Computed properties of V3CoN2 (P63/mmc)

V3CoN2 was built from Ti3ZnN2 (P63/mmc; itself a constructed crystal) by replacing Ti by V, then replacing Zn by Co.

Method
r2SCAN: meta-GGA DFT (VASP), gave the structure
PBEsol: plane-wave DFT (Quantum ESPRESSO), relaxed for itself
SevenNet-0: machine-learned potential, relaxed for itself

Computing times, on virtual CPUs of a shared Intel Xeon server
Method | k-points | One run
r2SCAN (VASP) | 12×12×2 | not given
r2SCAN (GPAW) | 12×12×2 | 13 min on 8 CPUs
PBEsol (Quantum ESPRESSO) | 12×12×2 | not given
SevenNet-0 | n/a | under 1 s on 1 CPU
PBEsol+DMFT (w2dynamics) | 16×16×2 | not given
One run is the wall time to compute the 12-atom cell from scratch, at fixed geometry with those k-points, plus any analysis of its bands, orbitals and charges, which differs between methods. DMFT's k-points and times are for primitive cells, which can have fewer atoms, and one run covers its bands and all the iterations of its loop.

r2SCAN tends to overstate a metal's moments. The density of states is a broadened average over interpolated bands, and can be 20% or more from the value at the Fermi level itself. The spins were started parallel, and another order may lie lower.

Structure
The crystal is hexagonal (P63/mmc). Its primitive cell in POSCAR format:
V3CoN2
1.0
2.8506 0 0
-1.4253 2.4687 0
0 0 17.3413
N V Co
4 6 2
Direct
0.3333 0.6667 0.5712
0.6667 0.3333 0.4288
0.6667 0.3333 0.0712
0.3333 0.6667 0.9288
0 0 0
0 0 0.5
0.3333 0.6667 0.1362
0.6667 0.3333 0.8638
0.6667 0.3333 0.6362
0.3333 0.6667 0.3638
0 0 0.25
0 0 0.75

Stability
At 0 K, SevenNet-0 finds it unstable, with imaginary vibration at the zone centre (down to 76i cm⁻¹).

Properties
Property | Method and value
Formation energy (eV/atom) | PBEsol gives −0.838, SevenNet-0 gives −0.780
Spin moment per atom (μB) | PBEsol gives 0.13
Volume per atom (Å³) | PBEsol gives 9.72, SevenNet-0 gives 9.94
Density of states within 0.4 eV of E_F (states/eV per atom) | PBEsol gives 0.87

The hybrid HSE06 in the program VASP has no result, as it failed a test of convergence. Dynamical mean-field theory (PBEsol+DMFT in w2dynamics; U = 8.1 eV and J = 0.88 eV on Co d; U = 5.8 eV and J = 0.64 eV on V d; a static U of 6 eV on N p) describes the paramagnet at 600 K. Such results depend on U and J, and some true Mott insulators stay metals. The paramagnet is a Fermi liquid. It has a mass enhancement of 1.6 and no large unscreened d moment.